Relaxed structures: Pnma PtSi(100) on P63/mmc NiAs(10-11)

2 cells of PtSi(100) on 2 of NiAs(10-11), with [010] along [1-210]; the film is strained by −0.4% and −0.7% in the plane and +0.8% along its normal. The learned potential PET-MAD placed the film on the substrate, for up to three pairs of terminations. DFT then relaxed up to 6 Å on each side of the interface, with the rest of the substrate held and the rest of the film rigid, and the same atoms of each slab alone.

The interface (20 As, 20 Ni, 20 Pt and 20 Si atoms), relaxed in r2SCAN+rVV10:
80
Lattice="3.5935 0 0 0 11.7773 0 0 0 40.32" pbc="T T F"
As 3.592 0.065 7.143
As 1.795 5.954 7.143
As 3.592 3.06 7.534
As 1.796 8.949 7.534
Ni 1.795 1.597 7.595
Ni 3.592 7.486 7.595
Ni 3.59 5.225 8.646
Ni 1.793 11.114 8.646
As 1.798 1.436 9.854
As 0.001 7.325 9.854
Ni 0.001 3.064 9.985
Ni 1.798 8.953 9.985
As 1.796 4.718 10.147
As 3.593 10.607 10.147
Ni 3.592 0.958 11.362
Ni 1.795 6.847 11.362
As 0 3.112 12.406
As 1.797 9.001 12.406
Ni 1.797 4.721 12.626
Ni 0 10.61 12.626
As 1.797 0.442 12.846
As 0 6.331 12.846
Ni 1.803 2.598 13.965
Ni 3.579 8.48 13.957
As 3.591 10.633 15.046
As 1.81 4.706 15.098
Ni 1.825 0.462 15.249
Ni 3.582 6.304 15.23
As 0.024 2.1 15.525
As 1.773 7.936 15.474
Ni 1.769 10.111 16.529
Ni 0.047 4.252 16.666
As 1.953 0.498 17.642
As 3.437 6.418 17.652
Ni 1.709 8.067 17.889
Ni 0.164 2.159 17.963
As 3.561 9.615 18.185
As 1.864 3.74 18.366
Ni 1.557 5.94 19.116
Ni 0.195 11.723 19.067
Si 0.923 2.039 20.149
Si 1.22 8.049 20.128
Pt 1.199 4.35 21.145
Pt 3.059 6.705 21.111
Pt 2.702 0.808 21.197
Pt 0.961 10.286 21.154
Si 2.959 3.086 22.04
Si 2.807 8.987 22
Si 1.056 0.185 22.931
Si 1.138 6.09 22.853
Pt 2.904 1.551 23.937
Pt 1.121 3.825 23.947
Pt 2.891 7.434 23.893
Pt 1.099 9.701 23.957
Si 2.917 5.137 24.874
Si 2.891 11.007 24.891
Si 1.104 2.176 25.724
Si 1.104 8.065 25.724
Pt 2.9 0.83 26.68
Pt 1.107 4.465 26.749
Pt 2.9 6.719 26.68
Pt 1.107 10.353 26.749
Si 2.905 3.121 27.701
Si 2.905 9.01 27.701
Si 1.115 0.138 28.59
Si 1.115 6.027 28.59
Pt 2.913 1.477 29.461
Pt 1.112 3.739 29.548
Pt 2.913 7.365 29.461
Pt 1.112 9.628 29.548
Si 2.907 5.086 30.599
Si 2.907 10.975 30.599
Si 1.104 2.186 31.446
Si 1.104 8.075 31.446
Pt 2.899 0.927 32.294
Pt 2.899 6.815 32.294
Pt 1.104 4.445 32.403
Pt 1.104 10.334 32.403
Si 2.903 3.144 33.224
Si 2.903 9.032 33.224

The slab of P63/mmc NiAs(10-11) alone (20 As and 20 Ni atoms), relaxed in r2SCAN+rVV10:
40
Lattice="3.5935 0 0 0 11.7773 0 0 0 25.6" pbc="T T F"
As 3.592 0.065 7.025
As 1.795 5.954 7.025
As 3.592 3.06 7.417
As 1.796 8.949 7.417
Ni 1.795 1.597 7.478
Ni 3.592 7.486 7.478
Ni 3.59 5.225 8.528
Ni 1.793 11.114 8.528
As 1.798 1.436 9.736
As 0.001 7.325 9.736
Ni 0.001 3.064 9.867
Ni 1.798 8.953 9.867
As 1.796 4.718 10.03
As 3.593 10.607 10.03
Ni 3.592 0.958 11.244
Ni 1.795 6.847 11.244
As 0 3.112 12.289
As 1.797 9.001 12.289
Ni 1.797 4.721 12.509
Ni 0 10.61 12.509
As 1.797 0.442 12.729
As 0 6.331 12.729
Ni 1.796 2.6 13.809
Ni 3.593 8.489 13.809
As 1.796 4.731 14.977
As 3.593 10.621 14.975
Ni 1.797 0.472 15.146
Ni 0.001 6.359 15.145
As 0 2.12 15.31
As 1.797 8.007 15.31
Ni 3.591 4.214 16.51
Ni 1.795 10.101 16.506
As 1.797 0.52 17.553
Ni 0.001 2.041 17.648
As 0.001 6.413 17.551
Ni 1.798 7.932 17.648
As 1.797 3.437 18.191
As 0 9.33 18.187
Ni 1.797 5.602 18.592
Ni 0 11.494 18.599

The strained slab of Pnma PtSi(100) alone (20 Pt and 20 Si atoms), relaxed in r2SCAN+rVV10:
40
Lattice="3.5935 0 0 0 11.7773 0 0 0 26.88" pbc="T T F"
Si 1.108 2.147 6.868
Si 1.108 8.036 6.868
Pt 2.904 0.834 7.707
Pt 2.904 6.723 7.707
Pt 1.108 4.331 7.902
Pt 1.108 10.22 7.902
Si 2.905 3.071 8.7
Si 2.905 8.959 8.7
Si 1.113 0.246 9.523
Si 1.113 6.135 9.523
Pt 2.912 1.594 10.607
Pt 2.912 7.483 10.607
Pt 1.116 3.858 10.718
Pt 1.116 9.746 10.718
Si 2.912 5.188 11.56
Si 2.912 11.076 11.56
Si 1.111 2.191 12.448
Si 1.111 8.079 12.448
Pt 2.906 0.844 13.405
Pt 2.906 6.733 13.405
Pt 1.113 4.479 13.473
Pt 1.113 10.367 13.473
Si 2.912 3.135 14.425
Si 2.912 9.024 14.425
Si 1.122 0.153 15.315
Si 1.122 6.041 15.315
Pt 2.92 1.491 16.185
Pt 2.92 7.38 16.185
Pt 1.118 3.753 16.273
Pt 1.118 9.642 16.273
Si 2.914 5.101 17.323
Si 2.914 10.989 17.323
Si 1.11 2.2 18.171
Si 1.11 8.089 18.171
Pt 2.905 0.941 19.018
Pt 2.905 6.829 19.018
Pt 1.11 4.459 19.127
Pt 1.11 10.348 19.127
Si 2.909 3.158 19.948
Si 2.909 9.047 19.948

The interface (20 As, 20 Ni, 20 Pt and 20 Si atoms), relaxed in r2SCAN+rVV10:
80
Lattice="3.5935 0 0 0 11.7773 0 0 0 40.32" pbc="T T F"
Ni 1.798 3.831 7.096
Ni 0.001 9.72 7.096
As 0.002 0.102 7.522
As 1.799 5.99 7.522
Ni 1.799 1.499 8.041
Ni 0.002 7.388 8.041
As 3.593 3.025 8.133
As 1.796 8.914 8.133
Ni 3.589 5.223 9.2
Ni 1.792 11.112 9.2
As 1.798 1.429 10.376
As 0.002 7.318 10.376
Ni 0.003 3.084 10.533
Ni 1.799 8.973 10.533
As 1.797 4.699 10.731
As 0 10.588 10.731
Ni 0 0.955 11.85
Ni 1.797 6.843 11.85
As 0 3.112 12.951
As 1.797 9.001 12.951
Ni 1.797 4.721 13.171
Ni 0 10.61 13.171
As 1.797 0.442 13.391
As 0 6.331 13.391
Ni 1.802 2.596 14.494
Ni 3.588 8.485 14.493
As 1.808 4.701 15.627
As 3.579 10.59 15.627
Ni 1.831 0.433 15.742
Ni 3.556 6.322 15.741
As 0.003 2.103 16.071
As 1.791 7.993 16.07
Ni 0.062 4.266 17.252
Ni 1.729 10.154 17.252
As 1.705 0.544 18.096
As 0.083 6.434 18.093
Ni 3.592 2.077 18.47
Ni 1.79 7.965 18.468
As 1.865 3.693 18.884
As 3.516 9.58 18.886
Si 2.666 0.931 20.264
Si 2.713 6.82 20.262
Pt 0.833 2.299 21.12
Pt 0.956 8.186 21.118
Pt 2.549 4.604 21.188
Pt 2.825 10.489 21.188
Si 0.986 0.003 22.081
Si 0.794 5.895 22.082
Si 2.658 2.921 22.942
Si 2.701 8.807 22.943
Pt 0.873 1.575 23.929
Pt 0.885 7.463 23.93
Pt 2.684 5.201 23.994
Pt 2.672 11.089 23.994
Si 0.885 3.881 24.936
Si 0.88 9.769 24.939
Si 2.683 0.945 25.776
Si 2.683 6.833 25.776
Pt 0.886 2.291 26.732
Pt 0.886 8.18 26.732
Pt 2.685 4.545 26.8
Pt 2.685 10.434 26.8
Si 0.891 0 27.753
Si 0.891 5.889 27.753
Si 2.694 2.983 28.642
Si 2.694 8.872 28.642
Pt 0.899 1.645 29.513
Pt 0.899 7.533 29.513
Pt 2.691 5.271 29.6
Pt 2.691 11.159 29.6
Si 0.893 3.924 30.651
Si 0.893 9.812 30.651
Si 2.683 0.935 31.498
Si 2.683 6.824 31.498
Pt 0.884 2.195 32.345
Pt 0.884 8.083 32.345
Pt 2.683 4.565 32.455
Pt 2.683 10.454 32.455
Si 0.889 5.866 33.276
Si 0.889 11.755 33.276

The slab of P63/mmc NiAs(10-11) alone (20 As and 20 Ni atoms), relaxed in r2SCAN+rVV10:
40
Lattice="3.5935 0 0 0 11.7773 0 0 0 25.6" pbc="T T F"
Ni 1.798 3.831 7.016
Ni 0.001 9.72 7.016
As 0.002 0.102 7.443
As 1.799 5.99 7.443
Ni 1.799 1.499 7.962
Ni 0.002 7.388 7.962
As 3.593 3.025 8.053
As 1.796 8.914 8.053
Ni 3.589 5.223 9.12
Ni 1.792 11.112 9.12
As 1.798 1.429 10.296
As 0.002 7.318 10.296
Ni 0.003 3.084 10.454
Ni 1.799 8.973 10.454
As 1.797 4.699 10.651
As 0 10.588 10.651
Ni 0 0.955 11.77
Ni 1.797 6.843 11.77
As 0 3.112 12.871
As 1.797 9.001 12.871
Ni 1.797 4.721 13.091
Ni 0 10.61 13.091
As 1.797 0.442 13.311
As 0 6.331 13.311
Ni 1.797 2.599 14.367
Ni 0 8.487 14.367
As 1.796 4.728 15.603
As 3.593 10.616 15.603
Ni 1.797 0.484 15.79
Ni 0 6.373 15.79
As 0 2.11 15.856
As 1.797 7.999 15.856
Ni 3.593 4.194 17.128
Ni 1.796 10.082 17.129
Ni 3.592 1.883 18.085
Ni 1.795 7.771 18.085
As 1.796 0.431 18.244
As 3.592 6.32 18.245
As 1.796 3.424 18.579
As 3.592 9.313 18.578
